Relaxed structures from a DFT study of gaseous SeOBr2; name: dibromooxoselenium

They can include metastable forms and fragments. An ion may have rearranged or come apart. Learned potentials proposed many of the starting structures.

The neutral form of SeOBr2 (2 Br, 1 O and 1 Se atoms, singlet), relaxed in ωB97X-D3(BJ):
4
pbc="F F F"
Se -0.355 -0.61 0.11
O -1.276 0.309 1.029
Br -0.21 0.497 -1.949
Br 1.841 -0.197 0.809

The cation of SeOBr2 (2 Br, 1 O and 1 Se atoms, charge +1, doublet), relaxed in ωB97X-D3(BJ):
4
pbc="F F F"
Se 0.102 -0.093 0.587
O -1.078 -1.216 0.403
Br -0.743 1.884 -0.084
Br 1.719 -0.574 -0.906

The anion of SeOBr2 (2 Br, 1 O and 1 Se atoms, charge -1, doublet), relaxed in ωB97X-D3(BJ):
4
pbc="F F F"
Se -0.2 0.034 -0.002
O 1.393 -0.263 0.035
Br -0.287 2.001 1.721
Br -0.907 -1.773 -1.754
